Relaxed structures from a DFT study of these cases:
- tetrakis(dimethylamido)zirconium adsorbed on a full inhibitor layer of bis(dimethylamino)dimethylsilane (bound by SiMe2(NMe2)2 + H* → SiC4H12N* + C2H7N; 2.3 per nm²) on hydroxylated monoclinic ZrO2(-111), with 4.5 bridging OH per nm²
- the reaction O-[C4H12NSi]* + Zr(NMe2)4 → O-Zr(NMe2)3* + [C4H12NSi]NMe2* (Zr(NMe2)4 = tetrakis(dimethylamido)zirconium) at a full inhibitor layer of bis(dimethylamino)dimethylsilane (bound by SiMe2(NMe2)2 + H* → SiC4H12N* + C2H7N; 2.3 per nm²) on hydroxylated monoclinic ZrO2(-111), with 4.5 bridging OH per nm²
- the reaction O-H* + Zr(NMe2)4 → O-Zr(NMe2)3* + HNMe2 (Zr(NMe2)4 = tetrakis(dimethylamido)zirconium) at a full inhibitor layer of bis(dimethylamino)dimethylsilane (bound by SiMe2(NMe2)2 + H* → SiC4H12N* + C2H7N; 2.3 per nm²) on hydroxylated monoclinic ZrO2(-111), with 4.5 bridging OH per nm²
- the reaction Zr(NMe2)4 → Zr(NMe2)3* + NMe2* (Zr(NMe2)4 = tetrakis(dimethylamido)zirconium) at a full inhibitor layer of bis(dimethylamino)dimethylsilane (bound by SiMe2(NMe2)2 + H* → SiC4H12N* + C2H7N; 2.3 per nm²) on hydroxylated monoclinic ZrO2(-111), with 4.5 bridging OH per nm²
- tetrakis(dimethylamido)zirconium adsorbed on a full inhibitor layer of bis(dimethylamino)dimethylsilane (bound by SiMe2(NMe2)2 + H* → SiC4H12N* + C2H7N; 2.3 per nm²), less one molecule per cell, on hydroxylated monoclinic ZrO2(-111), with 4.5 bridging OH per nm²
- the reaction O-H* + Zr(NMe2)4 → O-Zr(NMe2)3* + HNMe2 (Zr(NMe2)4 = tetrakis(dimethylamido)zirconium) at a full inhibitor layer of bis(dimethylamino)dimethylsilane (bound by SiMe2(NMe2)2 + H* → SiC4H12N* + C2H7N; 2.3 per nm²), less one molecule per cell, on hydroxylated monoclinic ZrO2(-111), with 4.5 bridging OH per nm²
- the reaction O-[C4H12NSi]* + Zr(NMe2)4 → O-Zr(NMe2)3* + [C4H12NSi]NMe2* (Zr(NMe2)4 = tetrakis(dimethylamido)zirconium) at a full inhibitor layer of bis(dimethylamino)dimethylsilane (bound by SiMe2(NMe2)2 + H* → SiC4H12N* + C2H7N; 2.3 per nm²), less one molecule per cell, on hydroxylated monoclinic ZrO2(-111), with 4.5 bridging OH per nm²

They can include metastable forms and reference structures, such as a clean host or a free molecule. Learned potentials proposed many of the starting structures, and made any amorphous part.

A slab (C20H69N7O78Si3Zr37), relaxed in r2SCAN+rVV10 with the first 45 atoms held:
214
Lattice="11.9703 0 0 -4.9808 11.1149 0 0 0 32.5" pbc="T T F"
H 0.136 2.003 6.001
H 6.455 5.707 6.001
H 0.808 9.414 6
H 7.439 2.711 6.131
H 1.79 6.416 6.131
H -3.862 10.115 6.135
O -0.314 2.757 6.399
O 6.005 6.461 6.4
O 0.357 10.167 6.4
O 7.946 3.331 6.665
O 2.297 7.037 6.664
O -3.355 10.739 6.665
O 10.665 0.424 7.316
O 5.014 4.129 7.315
O -0.636 7.834 7.316
O 4.149 0.677 7.63
O 8.146 0.699 7.563
Zr 9.684 2.355 7.648
O -1.501 4.382 7.631
O 2.496 4.404 7.561
Zr 4.033 6.059 7.648
O -3.155 8.109 7.562
O 4.819 8.087 7.63
Zr -1.617 9.764 7.648
Zr 3.741 2.632 8.046
Zr -1.91 6.337 8.046
Zr 4.411 10.042 8.046
Zr 6.226 0.108 8.101
Zr 0.575 3.813 8.1
Zr 6.894 7.518 8.101
O 1.751 2.014 8.175
O 8.07 5.719 8.178
O 2.42 9.424 8.178
Zr 0.501 0.4 8.405
Zr 6.821 4.106 8.405
Zr 1.17 7.811 8.405
O 5.89 2.14 8.743
O 0.24 5.845 8.743
O 6.559 9.55 8.743
O -0.659 2.231 9.026
O 5.661 5.936 9.027
O 0.01 9.641 9.027
O 8.57 3.07 9.241
O 2.919 6.775 9.241
O -2.731 10.48 9.241
O 3.789 2.992 9.989
O -1.86 6.696 9.989
O 4.458 10.402 9.988
O 6.674 0.178 10.312
O 1.024 3.882 10.311
O 7.344 7.587 10.311
O 0.248 0.315 10.539
O 6.567 4.019 10.539
O 0.917 7.724 10.54
Zr 6.225 9.438 10.849
Zr 5.556 2.028 10.851
Zr -0.093 5.732 10.85
O 4.254 0.467 11.096
O -1.396 4.171 11.099
O 4.923 7.877 11.098
Zr -0.269 2.323 11.162
Zr 6.051 6.027 11.162
Zr 0.4 9.733 11.162
Zr 8.617 3.537 11.271
Zr 2.967 7.241 11.271
Zr -2.683 10.947 11.27
O 9.733 1.735 11.389
O 4.083 5.438 11.389
O -1.567 9.144 11.39
Zr 8.427 0.162 11.576
Zr 2.778 3.864 11.577
Zr -2.872 7.569 11.575
O 1.804 1.85 11.896
O 8.124 5.553 11.896
O 2.472 9.26 11.896
O 7.296 1.985 12.079
O 1.647 5.688 12.078
O -4.003 9.394 12.076
O 4.587 2.995 12.431
O -1.062 6.701 12.428
O 5.257 10.41 12.424
O -0.233 2.693 13.188
O 6.086 6.398 13.185
O 0.436 10.108 13.188
O 8.903 3.614 13.501
O 3.252 7.32 13.498
O -2.394 11.027 13.499
O 8.103 0.026 13.672
O 2.453 3.728 13.674
O -3.197 7.432 13.669
Zr 1.504 1.745 14.045
Zr 7.821 5.45 14.045
Zr 2.169 9.157 14.043
Zr 7.703 1.994 14.366
Zr 4.57 3.276 14.388
Zr 2.055 5.699 14.363
Zr -1.08 6.982 14.385
Zr -3.596 9.404 14.353
Zr 5.241 10.689 14.38
O 5.702 1.444 14.5
O 0.053 5.148 14.496
O 6.37 8.855 14.482
O 0.283 0.145 14.559
O 6.601 3.85 14.567
O 0.951 7.555 14.562
Zr 5.027 7.278 14.748
O 9.815 1.601 14.825
Zr -1.291 3.57 14.753
O 4.165 5.306 14.819
O -1.483 9.009 14.821
Zr -0.624 10.979 14.757
O 3.304 1.75 15.124
O -2.346 5.454 15.116
O 3.975 9.162 15.107
O 0.495 2.731 15.726
O 6.812 6.442 15.724
O 1.161 10.142 15.727
H 1.021 3.45 16.117
H 7.339 7.168 16.106
H 1.685 10.863 16.119
O 7.709 1.559 16.402
O 2.056 5.274 16.395
O -3.605 8.949 16.374
H 11.152 0.644 16.802
H 5.469 4.423 16.796
H -0.18 8.073 16.832
H 1.465 0.504 16.998
H 7.812 4.192 16.991
H -1.456 6.832 17.034
H 2.126 7.934 16.97
H 4.871 10.535 16.972
H 4.231 3.167 17.115
N 9.726 3.299 17.232
N 4.042 7.05 17.224
N -1.612 10.705 17.242
H 3.412 9.072 17.349
C 10.274 0.348 17.382
H 2.766 1.618 17.404
Si 8.948 1.678 17.439
C 4.631 4.139 17.437
H 9.104 5.322 17.378
C -1.051 7.777 17.421
Si -2.397 9.088 17.446
Si 3.271 5.431 17.454
C 2.368 0.623 17.599
C 8.717 4.327 17.584
C 3.029 8.077 17.564
H 5.037 0.72 17.899
H -0.58 4.439 17.893
H 5.694 8.219 17.858
H -0.358 2.689 17.991
H 5.941 6.474 17.976
H 0.271 10.084 17.997
C -1.081 3.492 18.125
C 5.208 7.268 18.107
C -0.448 10.89 18.134
H 10.612 0.08 18.387
H 5.029 3.971 18.441
H -0.705 7.546 18.434
H 8.452 4.262 18.648
H 2.762 8.022 18.628
H 2.096 0.551 18.662
C -3.204 9.014 19.13
H -4.141 9.575 19.125
C 8.232 1.587 19.168
H -1.393 3.529 19.178
C 2.493 5.373 19.158
H 1.604 6.004 19.219
H 4.904 7.316 19.161
H -0.755 10.931 19.189
H 7.85 0.573 19.331
H 7.396 2.274 19.307
H -3.452 7.969 19.35
H 2.174 4.344 19.353
H 5.246 2.178 19.843
H 8.973 1.782 19.949
H -2.583 9.386 19.95
H 3.175 5.654 19.965
H 3.502 2.299 20.075
H -0.17 0.654 20.176
C 4.467 2.43 20.575
H 0.875 2.881 20.692
H 4.578 3.5 20.816
H -0.62 8.276 20.819
C 0.032 0.379 21.224
H 0.368 9.695 21.218
H 7.159 10.412 21.261
C -0.333 8.966 21.63
N 1.197 1.059 21.732
C 1.037 2.499 21.712
H 11.1 0.631 21.803
H 6.672 1.458 21.764
N 4.562 1.598 21.752
H -2.866 8.038 22.007
H 1.934 3.002 22.101
N -1.48 9.636 22.19
H 0.186 2.83 22.327
C 5.838 1.758 22.416
H 0.199 8.366 22.385
Zr 3.009 0.488 22.522
H 6.016 2.803 22.711
C -2.437 8.711 22.764
H -3.274 9.254 23.226
H 5.885 1.146 23.322
H -1.986 8.088 23.551
N 2.949 0.717 24.576
H 1.284 1.991 24.666
H -0.404 10.533 24.855
C 1.989 1.488 25.333
C 3.892 0.041 25.44
H 2.476 2.259 25.949
H 4.499 0.751 26.022
H 1.403 0.853 26.016
H -1.596 10.496 26.161

A slab (C20H69N7O78Si3Zr37), relaxed in r2SCAN+rVV10 with the first 45 atoms held:
214
Lattice="11.9703 0 0 -4.9808 11.1149 0 0 0 32.5" pbc="T T F"
H 0.136 2.003 6.001
H 6.455 5.707 6.001
H 0.808 9.414 6
H 7.439 2.711 6.131
H 1.79 6.416 6.131
H -3.862 10.115 6.135
O -0.314 2.757 6.399
O 6.005 6.461 6.4
O 0.357 10.167 6.4
O 7.946 3.331 6.665
O 2.297 7.037 6.664
O -3.355 10.739 6.665
O 10.665 0.424 7.316
O 5.014 4.129 7.315
O -0.636 7.834 7.316
O 4.149 0.677 7.63
O 8.146 0.699 7.563
Zr 9.684 2.355 7.648
O -1.501 4.382 7.631
O 2.496 4.404 7.561
Zr 4.033 6.059 7.648
O -3.155 8.109 7.562
O 4.819 8.087 7.63
Zr -1.617 9.764 7.648
Zr 3.741 2.632 8.046
Zr -1.91 6.337 8.046
Zr 4.411 10.042 8.046
Zr 6.226 0.108 8.101
Zr 0.575 3.813 8.1
Zr 6.894 7.518 8.101
O 1.751 2.014 8.175
O 8.07 5.719 8.178
O 2.42 9.424 8.178
Zr 0.501 0.4 8.405
Zr 6.821 4.106 8.405
Zr 1.17 7.811 8.405
O 5.89 2.14 8.743
O 0.24 5.845 8.743
O 6.559 9.55 8.743
O -0.659 2.231 9.026
O 5.661 5.936 9.027
O 0.01 9.641 9.027
O 8.57 3.07 9.241
O 2.919 6.775 9.241
O -2.731 10.48 9.241
O 3.789 2.991 9.988
O -1.861 6.696 9.989
O 4.458 10.401 9.989
O 6.674 0.176 10.312
O 1.024 3.882 10.311
O 7.343 7.587 10.311
O 0.248 0.314 10.539
O 6.568 4.019 10.539
O 0.918 7.725 10.539
Zr 5.557 2.027 10.85
Zr -0.094 5.732 10.85
Zr 6.225 9.438 10.851
O 4.254 0.466 11.1
O -1.396 4.171 11.099
O 4.923 7.877 11.099
Zr -0.27 2.323 11.162
Zr 6.051 6.027 11.162
Zr 0.4 9.732 11.164
Zr 8.617 3.535 11.271
Zr 2.967 7.242 11.272
Zr -2.683 10.946 11.27
O 9.733 1.734 11.388
O 4.082 5.439 11.388
O -1.568 9.144 11.388
Zr 8.427 0.161 11.578
Zr 2.778 3.865 11.575
Zr -2.873 7.57 11.574
O 1.803 1.849 11.896
O 8.125 5.553 11.895
O 2.473 9.26 11.899
O 7.297 1.984 12.077
O 1.647 5.69 12.077
O -4.004 9.394 12.077
O 4.587 2.997 12.425
O -1.061 6.704 12.427
O 5.257 10.41 12.428
O -0.237 2.69 13.188
O 6.086 6.398 13.186
O 0.434 10.1 13.19
O 8.906 3.612 13.501
O 3.253 7.32 13.502
O -2.398 11.022 13.5
O 8.103 0.026 13.675
O 2.451 3.729 13.668
O -3.198 7.433 13.668
Zr 1.5 1.745 14.043
Zr 7.822 5.45 14.044
Zr 2.17 9.155 14.048
Zr 7.705 1.995 14.368
Zr 4.572 3.277 14.381
Zr 2.055 5.696 14.363
Zr -1.078 6.983 14.383
Zr -3.597 9.4 14.36
Zr 5.241 10.688 14.386
O 5.703 1.442 14.495
O 0.053 5.148 14.494
O 6.37 8.853 14.486
O 0.282 0.143 14.569
O 6.602 3.851 14.557
O 0.953 7.553 14.57
O 9.816 1.598 14.837
Zr -1.292 3.571 14.754
O 4.166 5.302 14.819
Zr 5.028 7.275 14.752
O -1.486 9.005 14.826
Zr -0.627 10.981 14.754
O 3.306 1.754 15.107
O -2.344 5.457 15.111
O 3.975 9.163 15.116
O 0.494 2.736 15.722
O 6.815 6.439 15.722
O 1.157 10.142 15.731
H 1.022 3.458 16.11
H 7.342 7.162 16.11
H 1.68 10.864 16.123
O 7.696 1.593 16.404
O 2.061 5.241 16.394
O -3.608 8.943 16.387
H 5.497 4.372 16.806
H 1.434 0.511 16.875
H 11.106 0.681 16.878
H 2.142 7.896 16.936
H -0.166 8.13 16.875
H 7.811 4.263 17.002
H 4.235 3.126 17.058
H -1.422 6.873 17.068
H 4.829 10.579 17.071
N 9.712 3.339 17.238
N 4.056 7.009 17.211
N -1.64 10.742 17.194
H 2.699 1.644 17.337
C 4.639 4.083 17.417
Si 3.287 5.386 17.443
H 9.125 5.373 17.372
H 3.419 9.027 17.367
C 10.228 0.401 17.465
C 2.31 0.643 17.51
Si 8.907 1.735 17.469
C -1.038 7.825 17.458
C 3.033 8.027 17.55
Si -2.399 9.119 17.451
C 8.723 4.386 17.588
H 4.972 0.819 17.843
H -0.581 4.47 17.877
H 5.702 8.181 17.855
H -0.368 2.72 17.976
H 5.946 6.437 17.987
H 0.249 10.193 17.983
C -1.084 3.526 18.117
C 5.213 7.233 18.104
C -0.492 10.982 18.095
H 5.005 3.877 18.428
H 10.563 0.165 18.479
H -0.703 7.603 18.477
H 1.996 0.561 18.557
H 2.747 7.944 18.604
H 8.465 4.336 18.654
H -0.813 11.039 19.145
C 8.122 1.707 19.171
H 7.253 2.366 19.226
H -1.384 3.568 19.173
C 2.536 5.308 19.161
H 4.897 7.287 19.155
C -3.182 9.073 19.152
H -4.062 9.718 19.214
H 1.643 5.93 19.25
H -3.522 8.047 19.334
H 7.766 0.691 19.372
H 2.234 4.273 19.354
H 1.983 9.787 19.912
H 8.811 1.971 19.978
H 3.236 5.588 19.953
H -2.499 9.335 19.967
H 4.605 2.155 20.098
H 0.39 9.136 20.305
H 2.257 1.553 20.421
H 1.837 8.202 20.702
C 1.424 9.223 20.675
C 4.761 1.934 21.167
H -2.151 7.06 21.183
H 5.804 1.629 21.291
C 2.481 1.294 21.468
N 3.862 0.899 21.634
H -0.442 7.203 21.629
H 4.615 2.879 21.713
H 1.802 0.486 21.755
H 3.419 10.634 21.812
C -1.462 7.329 21.999
N 1.461 9.86 21.973
H 2.232 2.179 22.075
H -3.786 8.758 22.207
N -1.677 8.679 22.463
C 2.802 10.011 22.478
H 3.313 9.04 22.574
Zr -0.433 10.316 22.607
H -1.617 6.596 22.806
C -3.015 8.872 22.985
H -3.125 9.878 23.411
H 2.783 10.481 23.463
H -3.245 8.159 23.791
H 4.965 1.795 24.249
N -0.281 10.856 24.587
C 4.875 1.091 25.079
H -0.572 8.895 25.28
H 5.779 1.181 25.7
H 4.024 1.413 25.699
C -0.425 9.906 25.67
H 0.467 9.889 26.314
H -1.285 10.146 26.314

A slab (C20H69N7O78Si3Zr37), relaxed in r2SCAN+rVV10 with the first 45 atoms held:
214
Lattice="11.9703 0 0 -4.9808 11.1149 0 0 0 32.5" pbc="T T F"
H 0.136 2.003 6.001
H 6.455 5.707 6.001
H 0.808 9.414 6
H 7.439 2.711 6.131
H 1.79 6.416 6.131
H -3.862 10.115 6.135
O -0.314 2.757 6.399
O 6.005 6.461 6.4
O 0.357 10.167 6.4
O 7.946 3.331 6.665
O 2.297 7.037 6.664
O -3.355 10.739 6.665
O 10.665 0.424 7.316
O 5.014 4.129 7.315
O -0.636 7.834 7.316
O 4.149 0.677 7.63
O 8.146 0.699 7.563
Zr 9.684 2.355 7.648
O -1.501 4.382 7.631
O 2.496 4.404 7.561
Zr 4.033 6.059 7.648
O -3.155 8.109 7.562
O 4.819 8.087 7.63
Zr -1.617 9.764 7.648
Zr 3.741 2.632 8.046
Zr -1.91 6.337 8.046
Zr 4.411 10.042 8.046
Zr 6.226 0.108 8.101
Zr 0.575 3.813 8.1
Zr 6.894 7.518 8.101
O 1.751 2.014 8.175
O 8.07 5.719 8.178
O 2.42 9.424 8.178
Zr 0.501 0.4 8.405
Zr 6.821 4.106 8.405
Zr 1.17 7.811 8.405
O 5.89 2.14 8.743
O 0.24 5.845 8.743
O 6.559 9.55 8.743
O -0.659 2.231 9.026
O 5.661 5.936 9.027
O 0.01 9.641 9.027
O 8.57 3.07 9.241
O 2.919 6.775 9.241
O -2.731 10.48 9.241
O 3.789 2.992 9.989
O -1.86 6.696 9.989
O 4.458 10.402 9.989
O 6.674 0.178 10.312
O 1.024 3.882 10.312
O 7.343 7.586 10.311
O 0.248 0.315 10.539
O 6.568 4.019 10.539
O 0.918 7.724 10.54
Zr 6.225 9.438 10.85
Zr 5.557 2.028 10.851
Zr -0.093 5.732 10.851
O 4.254 0.466 11.096
O -1.396 4.171 11.099
O 4.923 7.877 11.098
Zr -0.269 2.323 11.163
Zr 6.051 6.027 11.162
Zr 0.4 9.733 11.164
Zr 8.617 3.536 11.272
Zr 2.967 7.241 11.271
Zr -2.683 10.947 11.27
O 9.733 1.734 11.388
O 4.083 5.438 11.389
O -1.567 9.144 11.389
Zr 8.427 0.161 11.577
Zr 2.778 3.864 11.578
Zr -2.872 7.568 11.575
O 1.804 1.85 11.896
O 8.124 5.554 11.896
O 2.472 9.26 11.897
O 7.296 1.985 12.079
O 1.647 5.688 12.079
O -4.003 9.394 12.075
O 4.587 2.995 12.431
O -1.062 6.702 12.428
O 5.256 10.41 12.424
O -0.233 2.693 13.188
O 6.086 6.397 13.186
O 0.436 10.108 13.189
O 8.904 3.614 13.502
O 3.252 7.32 13.499
O -2.394 11.026 13.499
O 8.103 0.026 13.674
O 2.453 3.728 13.675
O -3.197 7.433 13.669
Zr 1.503 1.745 14.046
Zr 7.821 5.45 14.045
Zr 2.169 9.157 14.045
Zr 7.704 1.995 14.368
Zr 4.57 3.276 14.389
Zr 2.054 5.7 14.362
Zr -1.079 6.982 14.385
Zr -3.597 9.404 14.353
Zr 5.241 10.688 14.382
O 5.703 1.444 14.502
O 0.053 5.149 14.495
O 6.369 8.854 14.481
O 0.282 0.145 14.559
O 6.601 3.85 14.565
O 0.951 7.555 14.563
O 9.816 1.601 14.826
Zr -1.291 3.57 14.754
O 4.165 5.306 14.821
Zr 5.027 7.278 14.75
O -1.483 9.01 14.823
Zr -0.625 10.979 14.759
O 3.304 1.748 15.123
O -2.345 5.454 15.115
O 3.974 9.161 15.11
O 0.496 2.731 15.725
O 6.813 6.441 15.724
O 1.16 10.142 15.73
H 1.023 3.451 16.115
H 7.34 7.167 16.107
H 1.684 10.862 16.123
O 7.711 1.566 16.405
O 2.056 5.272 16.395
O -3.608 8.952 16.374
H 11.152 0.643 16.811
H 5.477 4.409 16.801
H -0.189 8.076 16.848
H 1.467 0.517 17.003
H 7.818 4.2 16.991
H -1.468 6.838 17.039
H 2.138 7.934 16.975
H 4.864 10.541 16.968
H 4.225 3.158 17.082
N 9.731 3.303 17.232
N 4.05 7.04 17.226
N -1.616 10.708 17.248
C 10.271 0.349 17.385
H 2.773 1.624 17.409
Si 8.949 1.683 17.442
C 4.629 4.121 17.426
H 9.112 5.327 17.377
Si 3.276 5.421 17.45
C -1.063 7.78 17.433
H 3.429 9.064 17.364
Si -2.406 9.094 17.451
C 2.37 0.631 17.604
C 8.723 4.333 17.584
C 3.041 8.069 17.571
H 5.033 0.719 17.916
H -0.576 4.445 17.891
H 5.708 8.199 17.868
H -0.352 2.695 17.987
H 5.945 6.452 17.977
H 0.268 10.082 18.001
C -1.076 3.498 18.123
C 5.217 7.249 18.111
C -0.452 10.887 18.143
H 10.602 0.073 18.391
H 5.01 3.929 18.432
H -0.722 7.545 18.446
H 8.459 4.27 18.647
H 2.772 8.008 18.634
H 2.097 0.562 18.668
C -3.228 9.025 19.129
H -4.161 9.592 19.112
C 8.232 1.597 19.171
H -1.386 3.533 19.177
C 2.504 5.351 19.156
H 1.629 6 19.238
H 4.912 7.293 19.166
H -0.761 10.919 19.198
H 7.831 0.589 19.326
H 7.409 2.298 19.317
H 2.162 4.325 19.325
H -3.484 7.982 19.347
H 5.267 2.149 19.892
H 8.976 1.771 19.954
H 3.197 5.595 19.966
H -2.615 9.397 19.956
H -0.147 0.855 20.141
H 3.536 2.391 20.138
C 4.51 2.433 20.636
H 0.92 3.028 20.821
H 4.701 3.484 20.911
H -0.719 8.282 20.859
C 0.014 0.519 21.178
H 7.112 10.548 21.161
H 0.292 9.665 21.317
H 11.07 0.763 21.74
C -0.439 8.946 21.693
N 1.178 1.14 21.757
H 6.638 1.269 21.799
N 4.542 1.557 21.782
C 1.054 2.582 21.819
H -3.002 8.07 22.007
H 1.958 3.038 22.249
N -1.585 9.635 22.235
H 0.202 2.9 22.44
C 5.821 1.594 22.459
H 0.055 8.317 22.45
Zr 2.96 0.5 22.561
H 6.069 2.606 22.815
C -2.575 8.728 22.779
H -3.411 9.288 23.223
H 5.817 0.933 23.332
H -2.158 8.091 23.573
N 2.934 0.734 24.618
H 1.399 2.165 24.688
H -0.54 10.418 24.922
C 2.067 1.62 25.36
C 3.822 0.001 25.493
H 2.637 2.363 25.939
H 4.497 0.669 26.051
H 1.436 1.07 26.076
H -1.717 10.527 26.238

A slab (C16H58N6O78Si2Zr37), relaxed in r2SCAN+rVV10 with the first 45 atoms held:
197
Lattice="11.9703 0 0 -4.9808 11.1149 0 0 0 30" pbc="T T F"
H 0.136 2.003 6.001
H 6.455 5.707 6.001
H 0.808 9.414 6
H 7.439 2.711 6.131
H 1.79 6.416 6.131
H -3.862 10.115 6.135
O -0.314 2.757 6.399
O 6.005 6.461 6.4
O 0.357 10.167 6.4
O 7.946 3.331 6.665
O 2.297 7.037 6.664
O -3.355 10.739 6.665
O 10.665 0.424 7.316
O 5.014 4.129 7.315
O -0.636 7.834 7.316
O 4.149 0.677 7.63
O 8.146 0.699 7.563
Zr 9.684 2.355 7.648
O -1.501 4.382 7.631
O 2.496 4.404 7.561
Zr 4.033 6.059 7.648
O -3.155 8.109 7.562
O 4.819 8.087 7.63
Zr -1.617 9.764 7.648
Zr 3.741 2.632 8.046
Zr -1.91 6.337 8.046
Zr 4.411 10.042 8.046
Zr 6.226 0.108 8.101
Zr 0.575 3.813 8.1
Zr 6.894 7.518 8.101
O 1.751 2.014 8.175
O 8.07 5.719 8.178
O 2.42 9.424 8.178
Zr 0.501 0.4 8.405
Zr 6.821 4.106 8.405
Zr 1.17 7.811 8.405
O 5.89 2.14 8.743
O 0.24 5.845 8.743
O 6.559 9.55 8.743
O -0.659 2.231 9.026
O 5.661 5.936 9.027
O 0.01 9.641 9.027
O 8.57 3.07 9.241
O 2.919 6.775 9.241
O -2.731 10.48 9.241
O 3.789 2.993 9.985
O -1.863 6.7 9.992
O 4.465 10.404 9.987
O 6.672 0.176 10.313
O 1.023 3.883 10.31
O 7.348 7.592 10.314
O 0.249 0.31 10.541
O 6.57 4.023 10.539
O 0.914 7.725 10.541
Zr 5.556 2.027 10.847
Zr 6.231 9.436 10.849
Zr -0.098 5.738 10.855
O 4.255 0.463 11.104
O -1.398 4.172 11.09
O 4.922 7.877 11.083
Zr -0.267 2.322 11.158
Zr 6.049 6.033 11.16
Zr 0.397 9.734 11.178
Zr 8.62 3.537 11.267
Zr 2.965 7.244 11.269
Zr -2.681 10.941 11.273
O 9.738 1.73 11.391
O 4.086 5.442 11.392
O -1.575 9.14 11.385
Zr 8.429 0.156 11.568
Zr 2.777 3.871 11.568
Zr -2.871 7.569 11.585
O 1.812 1.843 11.89
O 8.125 5.558 11.894
O 2.471 9.263 11.885
O 7.299 1.984 12.067
O 1.644 5.693 12.073
O -4.006 9.395 12.101
O 4.587 3 12.415
O -1.069 6.701 12.444
O 5.255 10.378 12.429
O -0.223 2.711 13.174
O 6.103 6.443 13.183
O 0.403 10.053 13.21
O 8.91 3.614 13.486
O 3.252 7.315 13.491
O -2.369 11.012 13.52
O 8.097 0.023 13.659
O 2.454 3.742 13.658
O -3.192 7.449 13.693
Zr 1.51 1.749 14.029
Zr 7.828 5.445 14.032
Zr 2.159 9.15 14.029
Zr 7.703 1.991 14.338
Zr 4.573 3.288 14.367
Zr 2.054 5.701 14.362
Zr -1.085 6.985 14.413
Zr -3.566 9.418 14.377
Zr 5.244 10.691 14.377
O 0.284 0.154 14.514
O 5.7 1.442 14.492
O 6.602 3.85 14.517
O 0.053 5.146 14.508
O 0.946 7.545 14.557
O 6.403 8.869 14.624
Zr -1.287 3.566 14.743
O 9.82 1.598 14.786
O 4.173 5.315 14.81
Zr 5.029 7.282 14.751
Zr -0.627 11.001 14.831
O -1.543 8.997 14.967
O 3.302 1.781 15.086
O -2.353 5.445 15.104
O 3.977 9.153 15.083
O 0.504 2.719 15.71
O 6.805 6.383 15.729
O 1.196 10.119 15.711
H 1.028 3.433 16.111
H 1.728 10.824 16.115
H 7.359 7.036 16.18
O 7.723 1.585 16.366
O 2.09 5.275 16.403
O -3.622 9.264 16.531
H 11.141 0.6 16.72
H -0.284 8.001 16.735
H 5.564 4.451 16.776
H -0.768 6.266 16.822
H 4.809 10.521 16.84
H 4.31 3.185 16.944
H 2.211 7.976 16.914
H 7.461 9.435 16.872
H 1.699 0.588 17.049
H 7.899 4.211 16.955
H 5.42 1.285 17.24
N 9.781 3.261 17.208
N 4.1 7.038 17.207
N -1.249 11.073 17.2
C 10.254 0.298 17.285
Si 8.964 1.66 17.4
H 2.82 1.897 17.371
C 4.702 4.122 17.359
H 9.207 5.301 17.414
Si 3.338 5.408 17.429
C -0.482 7.16 17.412
H 3.501 9.062 17.406
C 2.622 0.845 17.576
C 8.793 4.307 17.573
C 3.089 8.066 17.551
C 4.952 0.496 17.842
H -0.486 4.315 17.922
H 0.484 6.892 17.857
H 5.715 8.203 17.94
H -0.339 2.558 17.962
H 5.984 6.452 17.994
H 0.71 10.824 17.981
C -1.028 3.385 18.117
C 5.238 7.233 18.127
H 5.601 11.087 18.272
H 5.05 3.851 18.36
N -1.462 7.519 18.405
Zr -2.24 9.429 18.378
H 8.497 4.21 18.626
H 2.777 7.969 18.599
H 2.434 0.788 18.671
H 4.727 0.915 18.829
C 8.252 1.538 19.127
H -1.348 3.403 19.168
C 2.658 5.288 19.172
H 4.902 7.236 19.172
H 7.911 0.509 19.28
H 7.385 2.186 19.268
H 2.238 4.284 19.295
H 1.859 5.998 19.39
H 0.574 8.729 19.417
H -1.953 5.748 19.492
N -4.006 9.675 19.479
H 0.473 0.602 19.588
C -1.401 6.69 19.593
H 8.075 7.573 19.687
H -0.361 6.43 19.835
H 8.98 1.753 19.915
H 3.433 5.403 19.934
N -1.06 9.888 20.064
H 6.189 10.61 20.133
C -4.691 10.775 20.11
C 7.684 8.452 20.212
C 0.292 9.403 20.229
H 1.026 10.228 20.246
H 6.602 8.296 20.319
H -1.806 7.228 20.452
H 2.623 0.118 21.026
C -1.357 10.816 21.13
H 4.335 0.547 21.151
H 8.115 8.46 21.227
H 0.416 8.859 21.18
H -4.39 10.907 21.163
H -1.293 10.337 22.12
